Relaxed surfaces of Ga9Ti8Li2Na (P4/nmm)

Miller indices refer to the conventional cell with roughly a = 3.9 Å, c = 43.2 Å. A slab's termination, or an adsorbate's site, needn't be the most stable one. Unless it was free, the lattice is the bulk crystal's, which may come from another functional.

A (001) slab (18 Ga, 4 Li, 2 Na and 16 Ti atoms), relaxed in r2SCAN+rVV10:
40
Lattice="3.9446 0 0 0 3.9446 0 0 0 55.4533" pbc="T T F"
Na 1.972 0 7.473
Li 0 0 10.166
Li 1.972 1.972 10.166
Ga 1.972 0 11.987
Ga 0 1.972 12
Ti 0 0 13.968
Ti 1.972 1.972 13.968
Ga 1.972 0 15.919
Ga 0 1.972 15.919
Ti 0 0 17.867
Ti 1.972 1.972 17.867
Ga 1.972 0 19.849
Ga 0 1.972 19.848
Ti 0 0 21.823
Ti 1.972 1.972 21.823
Ga 1.972 0 23.789
Ga 0 1.972 23.79
Ti 0 0 25.76
Ti 1.972 1.972 25.76
Ga 1.972 0 27.727
Ga 0 1.972 27.727
Ti 0 0 29.693
Ti 1.972 1.972 29.693
Ga 1.972 0 31.664
Ga 0 1.972 31.664
Ti 0 0 33.63
Ti 1.972 1.972 33.63
Ga 1.972 0 35.605
Ga 0 1.972 35.604
Ti 0 0 37.586
Ti 1.972 1.972 37.586
Ga 1.972 0 39.534
Ga 0 1.972 39.535
Ti 0 0 41.485
Ti 1.972 1.972 41.485
Ga 1.972 0 43.454
Ga 0 1.972 43.466
Li 0 0 45.287
Li 1.972 1.972 45.287
Na 0 1.972 47.981

A (102) slab (54 Ga, 12 Li, 6 Na and 48 Ti atoms), relaxed in r2SCAN+rVV10 with the first 78 atoms held:
120
Lattice="3.9446 0 0 0 43.9065 0 0 0 30.8332" pbc="T T F"
Ti 0 4.395 11.628
Ga 1.972 26.305 11.62
Ga 0 38.259 11.798
Ga 1.972 6.334 11.982
Ti 0 28.238 11.973
Ti 1.972 40.2 12.153
Ti 0 8.278 12.337
Ga 1.972 30.16 12.324
Ga 0 42.134 12.506
Ga 1.972 10.203 12.689
Na 0 21.44 12.736
Ti 0 32.084 12.675
Ti 1.972 0.163 12.86
Ti 0 12.124 13.04
Ga 1.972 34.028 13.031
Ga 0 2.104 13.214
Li 1.972 24.147 13.231
Ga 1.972 14.073 13.396
Ti 0 35.967 13.385
Ti 1.972 4.041 13.568
Ga 0 25.935 13.557
Li 0 15.861 13.722
Ga 1.972 37.904 13.739
Ga 0 5.98 13.922
Ti 1.972 27.884 13.913
Ti 0 39.845 14.093
Na 1.972 18.568 14.217
Ti 1.972 7.924 14.277
Ga 0 29.805 14.264
Ga 1.972 41.78 14.446
Ga 0 9.848 14.629
Ti 1.972 31.73 14.616
Ti 0 43.715 14.8
Ti 1.972 11.77 14.98
Ga 0 33.674 14.971
Ga 1.972 1.749 15.154
Li 0 23.793 15.171
Ga 0 13.704 15.333
Ti 1.972 35.613 15.325
Ti 0 3.686 15.508
Ga 1.972 25.596 15.5
Li 1.972 15.507 15.662
Ga 0 37.55 15.679
Ga 1.972 5.625 15.862
Ti 0 27.53 15.853
Ti 1.972 39.491 16.033
Ti 0 7.569 16.217
Ga 1.972 29.451 16.204
Ga 0 41.426 16.387
Ga 1.972 9.494 16.569
Na 0 20.731 16.617
Ti 0 31.376 16.556
Ti 1.972 43.36 16.74
Ti 0 11.415 16.92
Ga 1.972 33.319 16.911
Ga 0 1.395 17.095
Li 1.972 23.438 17.111
Ga 1.972 13.364 17.276
Ti 0 35.259 17.265
Ti 1.972 3.332 17.448
Ga 0 25.226 17.438
Li 0 15.152 17.603
Ga 1.972 37.196 17.619
Ga 0 5.271 17.803
Ti 1.972 27.175 17.794
Ti 0 39.137 17.974
Na 1.972 17.86 18.097
Ga 0 29.097 18.145
Ti 1.972 7.215 18.158
Ga 1.972 41.071 18.327
Ga 0 9.139 18.509
Ti 1.972 31.021 18.496
Ti 0 43.006 18.68
Ti 1.972 11.061 18.86
Ga 0 32.965 18.851
Ga 1.972 1.041 19.035
Ga 0 12.995 19.213
Ti 1.972 34.904 19.205
Li 0 25.777 6.982
Ga 1.972 27.321 7.721
Ti 0 29.129 8.105
Ga 1.972 30.992 8.393
Ti 0 32.858 8.794
Na 0 22.375 8.854
Ga 1.972 34.778 9.113
Li 1.972 25.002 9.213
Ti 0 36.696 9.517
Ga 0 26.774 9.576
Ga 1.972 38.621 9.836
Ti 1.972 28.672 10.063
Ti 0 40.55 10.222
Ga 0 30.581 10.363
Ga 1.972 42.494 10.535
Ti 1.972 32.472 10.77
Ti 0 0.518 10.927
Ga 0 34.412 11.046
Ga 1.972 2.463 11.245
Li 0 24.567 11.236
Ti 1.972 36.318 11.474
Ti 0 2.982 19.359
Li 1.972 14.732 19.597
Ga 0 36.837 19.588
Ga 1.972 4.887 19.787
Ti 1.972 38.782 19.906
Ti 0 6.827 20.063
Ga 0 40.712 20.298
Ga 1.972 8.718 20.47
Ti 1.972 42.656 20.612
Ti 0 10.628 20.771
Ga 0 0.678 20.997
Ti 1.972 2.603 21.316
Ga 1.972 12.526 21.258
Li 0 14.297 21.62
Ga 0 4.522 21.72
Ti 1.972 6.442 22.039
Na 1.972 16.925 21.979
Ga 0 8.307 22.44
Ti 1.972 10.171 22.729
Ga 0 11.979 23.112
Li 1.972 13.522 23.851

A (101) slab (54 Ga, 12 Li, 6 Na and 48 Ti atoms), relaxed in r2SCAN+rVV10 with the first 48 atoms held:
120
Lattice="3.9446 0 0 0 43.3716 0 0 0 27.8357" pbc="T T F"
Ga 0 7.309 11.688
Ti 0 28.945 11.684
Ti 1.972 9.277 11.868
Ga 1.972 30.891 11.861
Ga 0 11.225 12.046
Ti 0 32.839 12.039
Ti 1.972 13.171 12.224
Ga 1.972 34.807 12.219
Ga 0 15.128 12.402
Ti 0 36.77 12.398
Li 1.972 16.953 12.569
Ga 1.972 38.731 12.577
Ti 0 40.695 12.757
Ga 1.972 42.654 12.936
Ti 0 1.241 13.115
Na 0 22.242 13.052
Ga 1.972 3.206 13.294
Li 1.972 24.983 13.302
Ti 0 5.167 13.473
Ga 0 26.793 13.468
Ti 1.972 28.766 13.648
Ga 1.972 7.13 13.652
Ti 0 9.098 13.832
Ga 0 30.711 13.826
Ga 1.972 11.046 14.01
Ti 1.972 32.659 14.004
Ti 0 12.991 14.188
Ga 0 34.628 14.183
Ga 1.972 14.964 14.368
Ti 1.972 36.59 14.363
Li 0 16.774 14.533
Ga 0 38.551 14.542
Ti 1.972 40.516 14.721
Na 1.972 19.515 14.784
Ga 0 42.475 14.9
Ti 1.972 1.062 15.079
Ga 0 3.026 15.258
Li 0 24.804 15.267
Ti 1.972 4.987 15.437
Ga 1.972 26.629 15.433
Ga 0 6.951 15.617
Ti 0 28.587 15.612
Ti 1.972 8.918 15.796
Ga 1.972 30.532 15.79
Ga 0 10.866 15.974
Ti 0 32.48 15.968
Ga 1.972 34.448 16.147
Ti 1.972 12.812 16.152
Li 0 26.09 6.882
Ga 1.972 27.673 7.51
Ti 0 29.511 7.736
Ga 1.972 31.385 7.86
Ti 0 33.271 8.103
Ga 1.972 35.205 8.248
Ti 0 37.144 8.469
Ga 1.972 39.102 8.614
Ti 0 41.057 8.827
Ga 1.972 43.02 8.967
Ti 0 1.606 9.186
Na 0 22.665 9.21
Li 1.972 25.47 9.179
Ga 1.972 3.573 9.334
Ga 0 27.283 9.4
Ti 0 5.536 9.56
Ga 1.972 7.486 9.702
Ti 1.972 29.225 9.726
Ti 0 9.44 9.907
Ga 0 31.144 9.869
Ga 1.972 11.375 10.027
Li 0 16.825 10.133
Ti 1.972 33.054 10.105
Ga 0 35.014 10.209
Ti 0 13.285 10.276
Ga 1.972 15.152 10.42
Ti 1.972 36.954 10.46
Ga 0 38.922 10.559
Ti 1.972 40.877 10.813
Ga 0 42.841 10.912
Na 1.972 19.73 10.951
Ti 1.972 1.42 11.17
Ga 0 3.391 11.274
Li 0 25.24 11.264
Ga 1.972 27.004 11.428
Ti 1.972 5.344 11.537
Ti 0 36.414 16.299
Ga 0 14.753 16.407
Li 1.972 16.517 16.571
Ga 1.972 38.367 16.562
Ti 0 40.338 16.665
Na 0 22.028 16.884
Ga 1.972 42.288 16.923
Ti 0 0.88 17.022
Ga 1.972 2.835 17.277
Ti 0 4.803 17.376
Ga 0 26.605 17.416
Ga 1.972 6.743 17.627
Ti 1.972 28.472 17.56
Ti 0 8.703 17.73
Li 1.972 24.932 17.703
Ga 0 30.382 17.809
Ti 1.972 32.318 17.929
Ga 1.972 10.614 17.967
Ti 0 12.532 18.109
Ga 0 34.271 18.134
Ti 1.972 36.221 18.276
Ga 1.972 14.474 18.435
Ga 0 38.184 18.502
Na 1.972 19.092 18.626
Li 0 16.287 18.656
Ti 1.972 40.152 18.65
Ga 0 42.109 18.868
Ti 1.972 0.7 19.009
Ga 0 2.655 19.222
Ti 1.972 4.613 19.366
Ga 0 6.552 19.587
Ti 1.972 8.486 19.733
Ga 0 10.372 19.976
Ti 1.972 12.246 20.1
Ga 0 14.084 20.325
Li 1.972 15.668 20.954

A (112) slab (72 Ga, 16 Li, 8 Na and 64 Ti atoms), relaxed in r2SCAN+rVV10:
160
Lattice="5.5786 0 0 0 43.5506 0 0 0 25.6254" pbc="T T F"
Na 1.395 17.678 6.789
Ga 1.395 11.286 7.513
Ga 4.184 11.289 7.51
Li 2.792 26.101 7.598
Li 5.575 26.101 7.598
Ti 0 1.527 7.662
Ti 2.789 1.527 7.662
Ga 1.395 35.317 7.714
Ga 4.184 35.317 7.714
Ga 4.184 15.031 7.97
Ga 1.395 15.059 8.035
Ti 0 5.364 8.134
Ti 2.789 5.364 8.134
Ga 1.395 39.145 8.213
Ga 4.184 39.145 8.212
Ti 0 29.468 8.388
Ti 2.789 29.468 8.388
Ga 1.395 42.94 8.504
Ga 4.184 42.94 8.505
Ti 0 9.309 8.595
Ti 2.789 9.309 8.595
Na 4.184 22.821 8.728
Ti 0 33.343 8.814
Ti 2.789 33.343 8.814
Ga 1.395 3.296 9.122
Ga 4.184 3.296 9.122
Ti 2.79 13.031 9.077
Ti 5.578 13.031 9.077
Ga 1.395 27.378 9.303
Ga 4.184 27.381 9.308
Ti 0 37.103 9.275
Ti 2.789 37.103 9.275
Li 2.794 16.831 9.55
Li 5.574 16.831 9.55
Ga 1.395 7.163 9.566
Ga 4.184 7.163 9.566
Ti 0 40.894 9.712
Ti 2.789 40.894 9.712
Ga 1.395 31.221 9.834
Ga 4.184 31.222 9.836
Ti 0 1.168 10.282
Ti 2.789 1.168 10.282
Ga 1.395 10.99 10.259
Ga 4.184 10.99 10.259
Li 0.005 25.308 10.391
Li 2.784 25.308 10.391
Ga 1.395 35.019 10.458
Ga 4.184 35.019 10.458
Ga 1.395 14.868 10.739
Ga 4.184 14.87 10.739
Ti 0 5.045 10.78
Ti 2.789 5.045 10.78
Ga 1.395 38.837 10.944
Ga 4.184 38.837 10.944
Ti 0.001 29.068 11.015
Ti 2.788 29.068 11.015
Ti 0 8.856 11.326
Ti 2.789 8.856 11.326
Na 4.184 19.543 11.265
Ga 1.395 42.624 11.39
Ga 4.184 42.624 11.39
Na 1.395 22.226 11.496
Ti 0 32.89 11.565
Ti 2.789 32.89 11.565
Ga 1.395 2.923 11.894
Ga 4.184 2.923 11.894
Ti 0.001 12.748 11.909
Ti 2.789 12.748 11.909
Ga 1.395 26.849 12.091
Ga 4.184 26.859 12.092
Ti 0 36.737 12.116
Ti 2.789 36.737 12.116
Ga 1.395 6.77 12.419
Ga 4.184 6.77 12.419
Li 2.793 16.536 12.379
Li 5.575 16.536 12.379
Ti 0 40.591 12.606
Ti 2.789 40.591 12.606
Ga 1.395 30.796 12.655
Ga 4.184 30.795 12.654
Ti 0 0.816 13.019
Ti 2.789 0.816 13.019
Ga 1.395 10.611 12.971
Ga 4.184 10.611 12.971
Li 2.793 24.871 13.246
Li 5.575 24.871 13.246
Ga 1.395 34.637 13.206
Ga 4.184 34.637 13.207
Ti 0 4.669 13.509
Ti 2.789 4.669 13.509
Ga 4.184 14.548 13.533
Ga 1.395 14.557 13.535
Ti 0.001 28.659 13.717
Ti 2.789 28.659 13.717
Ga 1.395 38.483 13.731
Ga 4.184 38.484 13.731
Ti 0 8.517 14.06
Ti 2.789 8.517 14.06
Na 1.395 19.18 14.129
Ga 1.395 42.334 14.235
Ga 4.184 42.334 14.235
Ti 0 32.551 14.299
Ti 2.789 32.551 14.299
Na 4.184 21.864 14.361
Ti 0.001 12.339 14.61
Ti 2.788 12.339 14.61
Ga 1.395 2.57 14.681
Ga 4.184 2.57 14.681
Ti 0 36.362 14.845
Ti 2.789 36.362 14.845
Ga 1.395 26.539 14.886
Ga 4.184 26.537 14.886
Ga 1.395 6.388 15.168
Ga 4.184 6.388 15.168
Li 0.005 16.099 15.234
Li 2.784 16.099 15.234
Ti 0 40.239 15.343
Ti 2.789 40.239 15.343
Ga 1.395 30.417 15.366
Ga 4.184 30.417 15.366
Ga 1.395 10.186 15.791
Ga 4.184 10.185 15.79
Ti 0 0.513 15.913
Ti 2.789 0.513 15.913
Li 2.794 24.576 16.076
Li 5.574 24.576 16.076
Ga 1.395 34.244 16.059
Ga 4.184 34.244 16.059
Ga 1.395 14.029 16.323
Ga 4.184 14.026 16.317
Ti 0 4.304 16.35
Ti 2.789 4.304 16.35
Ti 2.79 28.376 16.549
Ti 5.578 28.376 16.549
Ga 1.395 38.111 16.503
Ga 4.184 38.111 16.503
Ti 0 8.064 16.811
Ti 2.789 8.064 16.811
Na 4.184 18.586 16.898
Ti 0 32.097 17.031
Ti 2.789 32.097 17.031
Ga 1.395 42.018 17.121
Ga 4.184 42.018 17.121
Ti 0 11.939 17.238
Ti 2.789 11.939 17.238
Ga 1.395 2.262 17.413
Ga 4.184 2.262 17.413
Ti 0 36.043 17.491
Ti 2.789 36.043 17.491
Ga 1.395 26.348 17.59
Ga 4.184 26.376 17.655
Ga 1.395 6.09 17.911
Ga 4.184 6.09 17.912
Li 2.792 15.306 18.027
Li 5.575 15.306 18.027
Ti 0 39.88 17.963
Ti 2.789 39.88 17.963
Ga 1.395 30.121 18.112
Ga 4.184 30.117 18.115
Na 1.395 23.729 18.836

A (116) slab (72 Ga, 16 Li, 8 Na and 64 Ti atoms), relaxed in r2SCAN+rVV10 with the first 68 atoms held:
160
Lattice="5.5786 0 0 0 46.3208 0 0 0 25.9566" pbc="T T F"
Ti 0 33.757 10.843
Ti 2.789 33.757 10.843
Ti 0 42.108 11.088
Ti 2.789 42.108 11.088
Na 4.184 15.417 11.216
Ga 1.395 23.086 11.196
Ga 4.184 23.071 11.19
Ti 0 4.151 11.338
Ti 2.789 4.151 11.338
Ga 1.395 31.415 11.432
Ga 4.184 31.415 11.432
Li 0 12.347 11.522
Li 2.789 12.347 11.522
Ga 1.395 39.77 11.678
Ga 4.184 39.77 11.678
Li 0 20.873 11.834
Li 2.789 20.873 11.834
Ga 1.395 1.805 11.924
Ga 4.184 1.805 11.924
Ti 0 29.068 12.018
Ti 2.789 29.068 12.018
Na 1.395 17.803 12.14
Ga 1.395 10.148 12.166
Ga 4.184 10.134 12.16
Ti 0 37.433 12.268
Ti 2.789 37.433 12.268
Ti 0 45.784 12.512
Ti 2.789 45.784 12.512
Ga 1.395 26.741 12.612
Ga 4.184 26.74 12.612
Ti 0 7.797 12.75
Ti 2.789 7.797 12.75
Ga 1.395 35.089 12.855
Ga 4.184 35.089 12.855
Ga 1.395 43.444 13.101
Ga 4.184 43.444 13.101
Ti 0 24.415 13.206
Ti 2.789 24.415 13.206
Ga 1.395 5.471 13.345
Ga 4.184 5.472 13.345
Ti 0 32.749 13.444
Ti 2.789 32.749 13.444
Ti 0 41.1 13.689
Ti 2.789 41.1 13.689
Na 1.395 14.409 13.817
Ga 1.395 22.064 13.791
Ga 4.184 22.078 13.797
Ti 0 3.144 13.938
Ti 2.789 3.144 13.938
Ga 1.395 30.407 14.033
Ga 4.184 30.407 14.033
Li 0 11.339 14.123
Li 2.789 11.339 14.123
Ga 1.395 38.763 14.279
Ga 4.184 38.763 14.279
Li 0 19.865 14.435
Li 2.789 19.865 14.435
Ga 1.395 0.797 14.525
Ga 4.184 0.797 14.525
Ti 0 28.061 14.619
Ti 2.789 28.061 14.619
Na 4.184 16.795 14.741
Ga 1.395 9.126 14.761
Ga 4.184 9.141 14.766
Ti 0 36.425 14.869
Ti 2.789 36.425 14.869
Ti 0 44.776 15.113
Ti 2.789 44.776 15.113
Ga 1.395 28.697 7.466
Ga 4.184 28.697 7.466
Ga 1.395 45.324 7.963
Ga 4.184 45.324 7.963
Ti 2.79 26.494 8.096
Ti 5.578 26.494 8.096
Ti 0 34.692 8.402
Ti 2.789 34.692 8.402
Ga 1.395 24.215 8.577
Ga 4.184 24.214 8.57
Ti 0 43.112 8.581
Ti 2.789 43.112 8.581
Ga 1.395 32.41 8.725
Ga 4.184 32.41 8.725
Ti 0 5.046 8.889
Ti 2.789 5.046 8.889
Li 2.792 13.093 8.853
Li 5.576 13.093 8.853
Na 1.395 16.233 8.898
Ga 1.395 40.718 8.967
Ga 4.184 40.718 8.967
Ga 1.395 2.763 9.235
Ga 4.184 2.763 9.235
Li 0.007 21.999 9.182
Li 2.782 21.999 9.182
Ti 0 30.13 9.368
Ti 2.789 30.13 9.368
Ga 1.395 10.914 9.458
Ga 4.184 10.947 9.51
Na 4.184 18.747 9.7
Ti 0 38.473 9.688
Ti 2.789 38.473 9.688
Ti 0 0.469 9.848
Ti 2.789 0.469 9.848
Ga 1.395 27.791 10.039
Ga 4.184 27.791 10.039
Ti 0.002 8.764 10.217
Ti 2.787 8.764 10.217
Ga 1.395 36.149 10.191
Ga 4.184 36.149 10.191
Ga 1.395 44.454 10.523
Ga 4.184 44.455 10.523
Ga 1.395 6.481 10.684
Ga 4.184 6.483 10.685
Ti 2.79 25.446 10.657
Ti 5.578 25.446 10.657
Ti 2.79 6.766 15.3
Ti 5.578 6.766 15.3
Ga 1.395 25.731 15.273
Ga 4.184 25.73 15.272
Ga 1.395 34.078 15.433
Ga 4.184 34.078 15.433
Ti 0.002 23.448 15.74
Ti 2.787 23.448 15.74
Ga 1.395 42.384 15.766
Ga 4.184 42.384 15.766
Ga 1.395 4.421 15.918
Ga 4.184 4.421 15.918
Ti 0 31.743 16.109
Ti 2.789 31.743 16.109
Na 4.184 13.465 16.257
Ti 0 40.06 16.269
Ti 2.789 40.06 16.269
Ga 4.184 21.265 16.447
Ga 1.395 21.298 16.498
Ti 0 2.082 16.589
Ti 2.789 2.082 16.589
Ga 1.395 29.449 16.721
Ga 4.184 29.449 16.722
Li 0.007 10.214 16.775
Li 2.782 10.214 16.775
Ga 1.395 37.815 16.99
Ga 4.184 37.815 16.99
Na 1.395 15.979 17.059
Li 2.792 19.119 17.104
Li 5.576 19.119 17.104
Ti 0 27.166 17.067
Ti 2.789 27.166 17.067
Ga 1.395 46.123 17.232
Ga 4.184 46.123 17.232
Ga 1.395 7.997 17.379
Ga 4.184 7.998 17.386
Ti 0 35.421 17.376
Ti 2.789 35.421 17.376
Ti 0 43.841 17.555
Ti 2.789 43.841 17.555
Ti 2.79 5.718 17.861
Ti 5.578 5.718 17.861
Ga 1.395 33.209 17.994
Ga 4.184 33.209 17.994
Ga 1.395 3.515 18.49
Ga 4.184 3.515 18.491

A (116) slab (72 Ga, 16 Li, 8 Na and 64 Ti atoms), relaxed in r2SCAN+rVV10 with the first 64 atoms held:
160
Lattice="5.5786 0 0 0 46.3208 0 0 0 24.9775" pbc="T T F"
Ti 0 46.139 10.598
Ti 2.789 46.139 10.598
Na 4.184 19.448 10.726
Ga 1.395 27.117 10.706
Ga 4.184 27.103 10.701
Ti 0 8.183 10.848
Ti 2.789 8.183 10.848
Ga 1.395 35.446 10.942
Ga 4.184 35.446 10.942
Li 0 16.378 11.032
Li 2.789 16.378 11.032
Ga 1.395 43.801 11.188
Ga 4.184 43.801 11.188
Li 0 24.904 11.344
Li 2.789 24.904 11.344
Ga 1.395 5.836 11.435
Ga 4.184 5.836 11.434
Ti 0 33.099 11.529
Ti 2.789 33.099 11.529
Ga 1.395 14.179 11.676
Ga 4.184 14.165 11.67
Na 1.395 21.834 11.651
Ti 0 41.464 11.778
Ti 2.789 41.464 11.778
Ti 0 3.494 12.023
Ti 2.789 3.494 12.023
Ga 1.395 30.772 12.122
Ga 4.184 30.771 12.122
Ti 0 11.828 12.261
Ti 2.789 11.828 12.261
Ga 1.395 39.12 12.366
Ga 4.184 39.12 12.366
Ga 1.395 1.154 12.612
Ga 4.184 1.154 12.612
Ti 0 28.446 12.717
Ti 2.789 28.446 12.717
Ga 1.395 9.503 12.855
Ga 4.184 9.503 12.855
Ti 0 36.78 12.955
Ti 2.789 36.78 12.955
Ti 0 45.131 13.199
Ti 2.789 45.131 13.199
Na 1.395 18.44 13.327
Ga 1.395 26.095 13.302
Ga 4.184 26.109 13.307
Ti 0 7.175 13.449
Ti 2.789 7.175 13.449
Ga 1.395 34.438 13.543
Ga 4.184 34.438 13.543
Li 0 15.37 13.633
Li 2.789 15.37 13.633
Ga 1.395 42.794 13.789
Ga 4.184 42.794 13.789
Li 0 23.896 13.945
Li 2.789 23.896 13.945
Ga 1.395 4.828 14.035
Ga 4.184 4.828 14.035
Ti 0 32.092 14.129
Ti 2.789 32.092 14.129
Ga 1.395 13.157 14.271
Ga 4.184 13.172 14.277
Na 4.184 20.826 14.251
Ti 0 40.456 14.379
Ti 2.789 40.456 14.379
Ga 1.395 3.034 7.471
Ga 4.184 3.034 7.471
Ga 1.395 11.387 7.713
Ga 4.184 11.387 7.715
Ti 0 30.441 7.672
Ti 2.789 30.441 7.672
Ti 0 38.699 7.93
Ti 2.789 38.699 7.93
Ti 0 0.825 8.09
Ti 2.789 0.825 8.09
Ga 1.395 28.228 8.108
Ga 4.184 28.228 8.104
Ti 0 9.185 8.335
Ti 2.789 9.185 8.335
Ga 1.395 36.401 8.262
Ga 4.184 36.401 8.262
Li 2.792 17.159 8.368
Li 5.576 17.159 8.368
Na 1.395 20.274 8.403
Ga 1.395 44.745 8.474
Ga 4.184 44.745 8.474
Ga 1.395 6.812 8.718
Ga 4.184 6.812 8.719
Li 0.007 26.018 8.698
Li 2.782 26.018 8.698
Ga 1.395 14.988 8.978
Ga 4.184 15.014 9.025
Ti 0 34.167 8.96
Ti 2.789 34.167 8.96
Na 4.184 22.77 9.227
Ti 0 42.497 9.2
Ti 2.789 42.497 9.2
Ti 0 4.505 9.349
Ti 2.789 4.505 9.349
Ga 1.395 31.863 9.471
Ga 4.184 31.864 9.47
Ti 0 12.779 9.624
Ti 2.789 12.779 9.624
Ga 1.395 40.171 9.709
Ga 4.184 40.171 9.709
Ga 1.395 2.168 10.032
Ga 4.184 2.168 10.032
Ti 2.79 29.512 10.166
Ti 5.578 29.512 10.166
Ga 1.395 10.492 10.284
Ga 4.184 10.492 10.284
Ti 0 37.783 10.383
Ti 2.789 37.783 10.383
Ti 0 2.491 14.595
Ti 2.789 2.491 14.595
Ga 1.395 29.782 14.694
Ga 4.184 29.782 14.693
Ti 2.79 10.762 14.811
Ti 5.578 10.762 14.811
Ga 1.395 38.106 14.946
Ga 4.184 38.106 14.946
Ga 1.395 0.103 15.269
Ga 4.184 0.103 15.269
Ti 0 27.495 15.354
Ti 2.789 27.495 15.354
Ga 1.395 8.411 15.507
Ga 4.184 8.411 15.507
Ti 0 35.769 15.629
Ti 2.789 35.769 15.629
Na 4.184 17.505 15.751
Ti 0 44.098 15.777
Ti 2.789 44.098 15.777
Ti 0 6.107 16.018
Ti 2.789 6.107 16.018
Ga 1.395 25.287 16
Ga 4.184 25.26 15.953
Li 0.007 14.257 16.28
Li 2.782 14.257 16.28
Ga 1.395 33.462 16.259
Ga 4.184 33.462 16.259
Ga 1.395 41.85 16.504
Ga 4.184 41.85 16.504
Na 1.395 20 16.575
Li 2.792 23.115 16.61
Li 5.576 23.115 16.61
Ti 0 31.089 16.643
Ti 2.789 31.089 16.643
Ga 1.395 3.873 16.715
Ga 4.184 3.873 16.715
Ga 1.395 12.046 16.87
Ga 4.184 12.046 16.873
Ti 0 39.45 16.887
Ti 2.789 39.45 16.887
Ti 0 1.575 17.047
Ti 2.789 1.575 17.047
Ti 0 9.833 17.305
Ti 2.789 9.833 17.305
Ga 1.395 28.887 17.265
Ga 4.184 28.888 17.262
Ga 1.395 37.24 17.506
Ga 4.184 37.24 17.506

A (115) slab (72 Ga, 16 Li, 8 Na and 64 Ti atoms), relaxed in r2SCAN+rVV10 with the first 57 atoms held:
160
Lattice="5.5786 0 0 2.7893 45.3876 0 0 0 25.2261" pbc="T T F"
Ga 4.184 43.245 10.787
Ga 6.973 43.245 10.787
Ti 2.789 12.243 11.036
Ti 5.579 12.243 11.036
Ga 4.184 34.889 11.02
Ga 6.973 34.889 11.02
Ti 2.789 3.909 11.276
Ti 5.579 3.909 11.276
Ga 6.973 26.546 11.257
Ga 4.184 26.56 11.262
Ti 2.789 40.945 11.51
Ti 5.579 40.945 11.51
Na 1.395 18.905 11.721
Ti 2.789 32.58 11.74
Ti 5.579 32.58 11.74
Ga 1.395 9.955 11.762
Ga 4.184 9.955 11.763
Ga 1.395 1.607 11.998
Ga 4.184 1.606 11.998
Li 2.789 24.388 12.026
Li 5.579 24.388 12.026
Li 2.789 15.858 12.203
Li 5.579 15.858 12.203
Ga 4.184 38.639 12.231
Ga 6.973 38.639 12.231
Ti 2.789 7.665 12.489
Ti 5.579 7.665 12.489
Na 4.184 21.34 12.507
Ga 4.184 30.29 12.466
Ga 6.973 30.29 12.466
Ti 2.789 44.688 12.719
Ti 5.579 44.688 12.719
Ga 1.395 13.685 12.967
Ga 4.184 13.7 12.972
Ti 2.789 36.336 12.953
Ti 5.579 36.336 12.953
Ga 1.395 5.356 13.208
Ga 4.184 5.356 13.209
Ti 2.789 28.003 13.193
Ti 5.579 28.003 13.193
Ga 4.184 42.388 13.442
Ga 6.973 42.388 13.442
Ti 2.789 11.386 13.69
Ti 5.579 11.386 13.69
Ga 4.184 34.032 13.675
Ga 6.973 34.032 13.675
Ti 2.789 3.052 13.93
Ti 5.579 3.052 13.93
Ga 4.184 25.688 13.912
Ga 6.973 25.703 13.916
Ti 2.789 40.088 14.164
Ti 5.579 40.088 14.164
Ga 1.395 9.098 14.417
Ga 4.184 9.098 14.417
Na 4.184 18.048 14.376
Ti 2.789 31.723 14.395
Ti 5.579 31.723 14.395
Ga 1.395 15.059 7.505
Ga 4.184 15.121 7.547
Ti 2.789 0.912 7.598
Ti 5.579 0.912 7.598
Ti 2.789 37.966 7.829
Ti 5.579 37.966 7.829
Ga 1.395 6.954 7.967
Ga 4.184 6.954 7.968
Ti 2.79 29.703 8.043
Ti 5.578 29.703 8.043
Ga 4.184 44.018 8.072
Ga 6.973 44.018 8.072
Ga 4.184 35.689 8.287
Ga 6.973 35.689 8.287
Ti 2.79 13.04 8.481
Ti 5.578 13.04 8.481
Ga 4.184 27.518 8.605
Ga 6.973 27.519 8.601
Ti 2.789 4.782 8.678
Ti 5.579 4.782 8.678
Na 4.184 19.506 8.935
Ti 2.789 41.817 8.892
Ti 5.579 41.817 8.892
Ga 1.395 10.738 9.007
Ga 4.184 10.74 9.008
Ti 2.789 33.5 9.114
Ti 5.579 33.5 9.114
Ga 1.395 2.484 9.29
Ga 4.184 2.484 9.29
Li 2.796 25.35 9.321
Li 5.572 25.35 9.321
Li 2.777 16.576 9.377
Li 5.591 16.576 9.377
Ga 4.184 39.528 9.528
Ga 6.973 39.528 9.528
Ti 2.789 8.504 9.773
Ti 5.579 8.504 9.773
Ga 4.184 31.229 9.755
Ga 6.973 31.229 9.754
Na 1.395 22.116 9.996
Ti 2.789 0.153 10.099
Ti 5.579 0.153 10.099
Ga 1.395 14.527 10.317
Ga 4.184 14.515 10.317
Ti 2.789 37.187 10.327
Ti 5.579 37.187 10.327
Ga 1.395 6.215 10.571
Ga 4.184 6.215 10.571
Ti 2.789 28.921 10.584
Ti 5.579 28.921 10.584
Ga 1.395 0.735 14.644
Ga 4.184 0.735 14.643
Li 2.793 23.587 14.791
Li 5.574 23.587 14.791
Li 2.797 14.879 14.934
Li 5.571 14.879 14.934
Ga 4.184 37.766 14.863
Ga 6.973 37.766 14.863
Ti 2.789 6.801 15.112
Ti 5.579 6.801 15.112
Ga 4.184 29.453 15.088
Ga 6.973 29.453 15.087
Na 1.395 20.568 15.242
Ti 2.789 43.821 15.45
Ti 5.579 43.821 15.45
Ga 1.395 12.675 15.671
Ga 4.184 12.67 15.672
Ti 2.789 35.471 15.679
Ti 5.579 35.471 15.679
Ga 1.395 4.464 15.899
Ga 4.184 4.464 15.899
Ti 2.789 27.208 15.873
Ti 5.578 27.208 15.873
Ga 4.184 41.552 16.213
Ga 6.973 41.552 16.213
Ti 2.79 10.441 16.334
Ti 5.578 10.441 16.334
Ga 4.184 33.209 16.446
Ga 6.973 33.209 16.445
Ti 2.789 2.178 16.532
Ti 5.579 2.178 16.532
Ga 4.184 25.086 16.726
Ga 6.973 25.055 16.68
Ti 2.789 39.207 16.726
Ti 5.579 39.207 16.726
Na 1.395 17.078 16.928
Ti 2.79 30.858 16.964
Ti 5.578 30.858 16.964
Ga 1.395 -0.002 17.244
Ga 4.184 -0.002 17.244
Ga 1.395 8.261 17.163
Ga 4.184 8.261 17.164
Li 2.787 22.965 17.497
Li 5.581 22.965 17.497
Ga 4.184 37.039 17.471
Ga 6.973 37.039 17.471
Ti 2.789 5.991 17.613
Ti 5.579 5.991 17.613
Li 2.789 13.547 17.597
Li 5.579 13.547 17.597
Na 4.184 19.83 17.554
Ga 4.184 28.701 17.708
Ga 6.973 28.702 17.705
